Relaxed surfaces of NaNiO2 (C2/m)

Miller indices refer to the conventional cell with roughly a = 5.3 Å, b = 2.9 Å, c = 5.6 Å, beta = 110.5°. A slab's termination, or an adsorbate's site, needn't be the most stable one. Unless it was free, the lattice is the bulk crystal's, which may come from another functional.

A (111) slab with H added as an adsorbate (1 H, 8 Na, 8 Ni and 16 O atoms, net moment 1 μB), relaxed in r2SCAN+U with the first 8 atoms held:
33
Lattice="6.0427 0 0 -0.4315 6.2352 0 0 0 21.4547" pbc="T T F"
O 1.357 4.381 6.12
O 4.379 4.381 6.12
Na 0.08 0.059 6.156
Na 3.102 0.059 6.156
Ni -0.131 3.19 6.376
Ni 2.89 3.189 6.376
O 1.401 1.929 6.469
O 4.422 1.929 6.47
Ni 4.492 1.782 8.439
O -0.206 3.084 8.36
O 2.8 3.093 8.36
Na 1.274 4.881 8.397
Na 4.3 4.879 8.399
O 0.158 0.441 8.546
O 3.158 0.449 8.546
Ni 1.47 1.784 8.454
O 1.482 1.674 10.424
O 4.508 1.671 10.365
Ni 0.159 0.329 10.512
Ni 3.186 0.334 10.495
Na -0.061 3.461 10.559
Na 2.948 3.475 10.562
O 4.459 5.223 10.61
O 1.407 5.253 10.598
O 0.127 0.25 12.489
O 3.307 0.259 12.462
Ni 1.379 5.183 12.563
Ni 4.294 5.218 12.58
Na 1.661 1.965 12.747
Na 4.586 2.017 12.688
O 2.983 3.94 12.866
O -0.205 3.882 12.997
H -0.246 3.912 13.96

A (111) slab with H added as an adsorbate (1 H, 8 Na, 8 Ni and 16 O atoms, net moment 1 μB), relaxed in r2SCAN+U with the first 8 atoms held:
33
Lattice="6.0427 0 0 -0.4315 6.2352 0 0 0 21.4547" pbc="T T F"
O 1.357 4.381 6.12
O 4.379 4.381 6.12
Na 0.08 0.059 6.156
Na 3.102 0.059 6.156
Ni -0.131 3.19 6.376
Ni 2.89 3.189 6.376
O 1.401 1.929 6.469
O 4.422 1.929 6.47
O 3.151 0.451 8.423
Ni 4.481 1.776 8.435
O -0.191 3.063 8.383
O 2.797 3.079 8.365
Na 1.283 4.865 8.414
Na 4.285 4.867 8.412
Ni 1.487 1.75 8.454
O 0.155 0.418 8.604
Ni 3.141 0.323 10.438
O 1.614 1.53 10.446
O 4.462 1.679 10.384
Ni 0.138 0.302 10.549
Na -0.062 3.408 10.581
Na 2.9 3.434 10.614
O 4.218 5.366 10.641
O 1.422 5.224 10.66
O 0.215 0.135 12.462
Ni 4.301 5.013 12.616
Ni 1.23 5.064 12.638
Na 4.483 2.009 12.783
O -0.142 3.787 12.802
Na 1.426 2.027 12.947
O 2.71 3.87 12.883
O 3.03 0.245 13.161
H 2.703 6.23 14.085

A (111) slab with H added as an adsorbate (1 H, 8 Na, 8 Ni and 16 O atoms, net moment 1 μB), relaxed in r2SCAN+U with the first 8 atoms held:
33
Lattice="6.0427 0 0 -0.4315 6.2352 0 0 0 21.4547" pbc="T T F"
O 1.357 4.381 6.12
O 4.379 4.381 6.12
Na 0.08 0.059 6.156
Na 3.102 0.059 6.156
Ni -0.131 3.19 6.376
Ni 2.89 3.189 6.376
O 1.401 1.929 6.469
O 4.422 1.929 6.47
Ni 1.463 1.785 8.441
O 2.816 3.084 8.361
O 5.824 3.091 8.358
Na 1.273 4.877 8.392
Na 4.299 4.876 8.404
O 0.133 0.448 8.539
Ni 4.496 1.78 8.452
O 3.178 0.434 8.557
O 1.475 1.678 10.373
O 4.517 1.667 10.414
Ni 0.168 0.326 10.508
Ni 3.167 0.341 10.495
Na -0.061 3.462 10.559
Na 2.954 3.477 10.568
O 1.402 5.242 10.596
O 4.466 5.231 10.61
O 3.155 0.301 12.437
O 0.308 0.199 12.503
Ni 1.38 5.206 12.579
Ni 4.295 5.197 12.564
Na 4.645 1.922 12.715
Na 1.643 2.009 12.727
O 2.774 4 12.888
O -0.029 3.803 12.983
H -0.004 3.841 13.945

A (111) slab (8 Na, 8 Ni and 16 O atoms), relaxed in r2SCAN+U with the first 8 atoms held:
32
Lattice="6.0427 0 0 -0.4315 6.2352 0 0 0 21.4547" pbc="T T F"
O 1.357 4.381 6.12
O 4.379 4.381 6.12
Na 0.08 0.059 6.156
Na 3.102 0.059 6.156
Ni -0.131 3.19 6.376
Ni 2.89 3.189 6.376
O 1.401 1.929 6.469
O 4.422 1.929 6.47
Ni 1.47 1.781 8.45
O -0.208 3.086 8.36
O 2.813 3.086 8.36
Na 1.273 4.878 8.394
Na 4.296 4.877 8.394
O 0.139 0.447 8.542
O 3.161 0.447 8.545
Ni 4.492 1.781 8.45
O 1.488 1.661 10.408
O 4.512 1.66 10.408
Ni 0.159 0.327 10.502
Ni 3.181 0.327 10.502
Na -0.075 3.466 10.56
Na 2.946 3.465 10.56
O 1.405 5.258 10.593
O 4.429 5.256 10.593
O 0.228 0.179 12.485
O 3.25 0.18 12.482
Ni 1.329 5.154 12.577
Ni 4.351 5.155 12.577
Na 1.548 2.048 12.797
Na 4.571 2.049 12.796
O -0.161 3.963 12.834
O 2.863 3.962 12.832
